Relaxed surfaces of In2BPd6 (P63mc)

Miller indices refer to the conventional cell with roughly a = 5.8 Å, c = 9.4 Å. A slab's termination, or an adsorbate's site, needn't be the most stable one. Unless it was free, the lattice is the bulk crystal's, which may come from another functional.

A (0001) slab (2 B, 4 In and 12 Pd atoms), relaxed in RPBE with the first 9 atoms held:
18
Lattice="5.8478 0 0 -2.9239 5.0643 0 0 0 21.6866" pbc="T T F"
In 0 0 5.883
Pd 2.924 0.033 5.959
Pd 1.49 2.516 5.959
Pd 4.357 2.516 5.959
B 0 3.376 7.126
Pd 0 1.68 8.403
In 2.924 1.688 8.371
Pd -1.469 4.224 8.403
Pd 1.469 4.224 8.403
In 0 0 10.832
Pd -1.447 2.541 10.767
Pd 1.447 2.541 10.767
Pd 0 5.047 10.767
B 2.924 1.688 12.035
Pd 1.433 0.828 13.202
Pd 4.414 0.828 13.202
Pd 2.924 3.409 13.202
In 0 3.376 13.341

A (0001) slab with C added as an adsorbate (6 B, 1 C, 12 In and 36 Pd atoms), relaxed in RPBE with the first 27 atoms held:
55
Lattice="0 10.1286 0 -8.7716 5.0643 0 0 0 21.6866" pbc="T T F"
In -5.848 3.376 5.822
In 0 3.376 5.822
In -2.924 8.441 5.822
Pd -1.433 0.827 5.973
Pd -2.924 3.409 5.973
Pd -7.338 5.892 5.973
Pd -4.357 5.892 5.973
Pd -1.491 5.892 5.973
Pd -5.848 8.474 5.973
Pd 0 8.474 5.973
Pd -7.281 10.956 5.973
Pd -4.415 10.956 5.973
B -2.924 1.688 7.138
B -5.848 6.752 7.138
B 0 6.752 7.138
In 0 0 8.339
In -2.924 5.064 8.339
In -5.848 10.129 8.339
Pd -4.402 2.541 8.403
Pd -1.446 2.541 8.403
Pd -5.848 5.046 8.403
Pd 0 5.046 8.403
Pd -7.326 7.606 8.403
Pd -4.37 7.606 8.403
Pd -1.478 7.606 8.403
Pd -2.924 10.11 8.403
Pd -7.294 12.67 8.403
Pd -1.501 4.243 10.731
Pd -1.423 9.307 10.731
Pd -5.848 11.771 10.731
In -2.924 1.688 10.832
Pd -7.292 4.245 10.789
Pd -4.404 4.245 10.789
Pd -8.741 6.756 10.789
In -5.848 6.752 10.787
Pd -2.955 6.756 10.789
In 0 6.752 10.832
Pd -7.297 9.256 10.789
Pd -4.398 9.256 10.789
B -0.067 3.415 12.004
B -2.857 8.479 12.004
B -5.848 13.428 12.004
Pd -4.353 2.547 13.224
Pd -1.465 2.497 13.224
Pd -1.459 7.561 13.224
Pd -8.742 10.149 13.224
Pd -2.953 10.149 13.224
Pd -7.342 12.676 13.224
In -2.847 5.02 13.279
In -0.077 10.084 13.279
In -5.848 10.217 13.279
Pd -5.848 5.054 13.469
Pd -7.318 7.601 13.468
Pd -4.377 7.601 13.469
C -5.848 6.752 14.333

A (0001) slab with C added as an adsorbate (6 B, 1 C, 12 In and 36 Pd atoms), relaxed in RPBE with the first 27 atoms held:
55
Lattice="0 10.1286 0 -8.7716 5.0643 0 0 0 21.6866" pbc="T T F"
In -5.848 3.376 5.822
In 0 3.376 5.822
In -2.924 8.441 5.822
Pd -1.433 0.827 5.973
Pd -2.924 3.409 5.973
Pd -7.338 5.892 5.973
Pd -4.357 5.892 5.973
Pd -1.491 5.892 5.973
Pd -5.848 8.474 5.973
Pd 0 8.474 5.973
Pd -7.281 10.956 5.973
Pd -4.415 10.956 5.973
B -2.924 1.688 7.138
B -5.848 6.752 7.138
B 0 6.752 7.138
In 0 0 8.339
In -2.924 5.064 8.339
In -5.848 10.129 8.339
Pd -4.402 2.541 8.403
Pd -1.446 2.541 8.403
Pd -5.848 5.046 8.403
Pd 0 5.046 8.403
Pd -7.326 7.606 8.403
Pd -4.37 7.606 8.403
Pd -1.478 7.606 8.403
Pd -2.924 10.11 8.403
Pd -7.294 12.67 8.403
Pd -1.481 4.222 10.741
Pd -2.94 6.729 10.741
Pd -4.414 9.281 10.741
Pd -5.855 11.799 10.741
Pd -4.391 4.225 10.763
Pd -7.322 4.251 10.793
Pd -8.751 6.726 10.792
In -5.842 6.755 10.79
In -0.002 6.761 10.834
Pd -7.308 9.277 10.763
Pd -1.449 9.291 10.764
In -2.917 11.81 10.834
B -0.034 3.382 12.023
B -2.928 8.437 12.016
B -5.859 13.472 12.023
Pd -1.467 2.476 13.212
Pd -4.343 2.55 13.208
Pd -1.489 7.499 13.207
Pd -4.4 7.587 13.195
Pd -8.734 10.155 13.208
Pd -3.021 10.153 13.207
Pd -7.361 12.683 13.212
In -2.865 5.022 13.288
Pd -5.784 5.105 13.256
Pd -7.242 7.63 13.256
In -5.854 10.2 13.288
In -0.282 9.965 13.554
C -7.2 5.971 14.235

A (0001) slab (6 B, 12 In and 36 Pd atoms), relaxed in RPBE with the first 27 atoms held:
54
Lattice="0 10.1286 0 -8.7716 5.0643 0 0 0 21.6866" pbc="T T F"
In 0 0 5.883
In -2.924 5.064 5.883
In -5.848 10.129 5.883
Pd -4.357 2.516 5.959
Pd -1.49 2.516 5.959
Pd -5.848 5.097 5.959
Pd 0 5.097 5.959
Pd -7.281 7.58 5.959
Pd -4.414 7.58 5.959
Pd -1.433 7.58 5.959
Pd -2.924 10.162 5.959
Pd -7.338 12.644 5.959
B -5.848 3.376 7.126
B 0 3.376 7.126
B -2.924 8.441 7.126
In -2.924 1.688 8.371
Pd 0 1.68 8.403
Pd -7.317 4.224 8.403
Pd -4.379 4.224 8.403
Pd -1.469 4.224 8.403
Pd -2.924 6.744 8.403
In -5.848 6.752 8.371
In 0 6.752 8.371
Pd -7.303 9.289 8.403
Pd -4.393 9.289 8.403
Pd -1.455 9.289 8.403
Pd -5.848 11.809 8.403
In -0.003 0.002 10.832
Pd -4.405 2.543 10.77
Pd -1.45 2.542 10.767
Pd -5.851 5.05 10.766
Pd -0.003 5.047 10.769
In -2.926 5.066 10.832
Pd -7.329 7.607 10.77
Pd -4.373 7.608 10.769
Pd -1.481 7.607 10.77
In -5.85 10.129 10.832
Pd -2.927 10.113 10.767
Pd -7.299 12.671 10.766
B -2.926 1.689 12.038
B -5.85 6.756 12.038
B -0.005 6.753 12.038
Pd -1.437 0.83 13.204
Pd -2.924 3.411 13.205
Pd -7.34 5.892 13.204
Pd -4.361 5.893 13.203
Pd -1.492 5.894 13.209
Pd -5.85 8.474 13.209
Pd -0.002 8.475 13.204
Pd -7.284 10.959 13.203
Pd -4.416 10.956 13.205
In -5.847 3.376 13.371
In -0.001 3.378 13.378
In -2.926 8.441 13.378

A (0001) slab with CH3 added as an adsorbate (6 B, 1 C, 3 H, 12 In and 36 Pd atoms), relaxed in RPBE with the first 27 atoms held:
58
Lattice="0 10.1286 0 -8.7716 5.0643 0 0 0 21.6866" pbc="T T F"
In 0 0 5.883
In -2.924 5.064 5.883
In -5.848 10.129 5.883
Pd -4.357 2.516 5.959
Pd -1.49 2.516 5.959
Pd -5.848 5.097 5.959
Pd 0 5.097 5.959
Pd -7.281 7.58 5.959
Pd -4.414 7.58 5.959
Pd -1.433 7.58 5.959
Pd -2.924 10.162 5.959
Pd -7.338 12.644 5.959
B -5.848 3.376 7.126
B 0 3.376 7.126
B -2.924 8.441 7.126
In -2.924 1.688 8.371
Pd 0 1.68 8.403
Pd -7.317 4.224 8.403
Pd -4.379 4.224 8.403
Pd -1.469 4.224 8.403
Pd -2.924 6.744 8.403
In -5.848 6.752 8.371
In 0 6.752 8.371
Pd -7.303 9.289 8.403
Pd -4.393 9.289 8.403
Pd -1.455 9.289 8.403
Pd -5.848 11.809 8.403
Pd -4.381 2.528 10.758
Pd -1.436 2.529 10.778
Pd -5.862 5.043 10.778
In -2.924 5.063 10.822
Pd 0 5.069 10.757
Pd -7.335 7.593 10.778
Pd -4.391 7.593 10.758
Pd -1.473 7.62 10.779
In -5.847 10.128 10.822
Pd -2.909 10.107 10.778
In 0 10.127 10.815
Pd -7.299 12.684 10.779
B -5.857 6.746 12.055
B 0 6.763 12.055
B -2.914 11.81 12.055
Pd -1.414 0.816 13.229
Pd -2.891 3.411 13.205
Pd -7.358 5.881 13.229
Pd -4.371 5.86 13.204
Pd -1.51 5.916 13.203
Pd -5.881 8.475 13.205
Pd 0 8.493 13.234
Pd -4.401 10.924 13.204
Pd -7.261 10.981 13.203
In 0 3.441 13.289
In -2.98 8.407 13.289
In -5.791 13.471 13.289
C 0 10.125 15.102
H -7.886 5.572 15.517
H 0 9.104 15.521
H -0.886 10.637 15.517

A (0001) slab with CH3 added as an adsorbate (6 B, 1 C, 3 H, 12 In and 36 Pd atoms), relaxed in RPBE with the first 27 atoms held:
58
Lattice="0 10.1286 0 -8.7716 5.0643 0 0 0 21.6866" pbc="T T F"
In -5.848 3.376 5.822
In 0 3.376 5.822
In -2.924 8.441 5.822
Pd -1.433 0.827 5.973
Pd -2.924 3.409 5.973
Pd -7.338 5.892 5.973
Pd -4.357 5.892 5.973
Pd -1.491 5.892 5.973
Pd -5.848 8.474 5.973
Pd 0 8.474 5.973
Pd -7.281 10.956 5.973
Pd -4.415 10.956 5.973
B -2.924 1.688 7.138
B -5.848 6.752 7.138
B 0 6.752 7.138
In 0 0 8.339
In -2.924 5.064 8.339
In -5.848 10.129 8.339
Pd -4.402 2.541 8.403
Pd -1.446 2.541 8.403
Pd -5.848 5.046 8.403
Pd 0 5.046 8.403
Pd -7.326 7.606 8.403
Pd -4.37 7.606 8.403
Pd -1.478 7.606 8.403
Pd -2.924 10.11 8.403
Pd -7.294 12.67 8.403
In -2.924 1.687 10.83
Pd -7.313 4.236 10.765
Pd -4.381 4.237 10.764
Pd -1.454 4.215 10.751
Pd -8.759 6.739 10.763
Pd -2.935 6.741 10.764
In -5.848 6.752 10.813
In 0 6.753 10.83
Pd -7.292 9.279 10.764
Pd -4.401 9.279 10.764
Pd -1.469 9.281 10.752
Pd -5.847 11.825 10.751
B -5.847 3.389 12.055
B -8.761 8.433 12.052
B -2.934 8.434 12.055
Pd -4.344 2.543 13.22
Pd -1.475 2.489 13.219
In -2.869 5.03 13.227
Pd -5.852 5.119 13.236
Pd -7.266 7.569 13.232
Pd -4.436 7.565 13.23
Pd -1.451 7.552 13.22
In -0.058 10.097 13.229
Pd -8.741 10.159 13.219
In -5.849 10.194 13.226
Pd -2.957 10.16 13.221
Pd -7.355 12.672 13.219
C -5.836 6.755 15.099
H -5.831 5.737 15.522
H -6.713 7.273 15.519
H -4.944 7.266 15.499
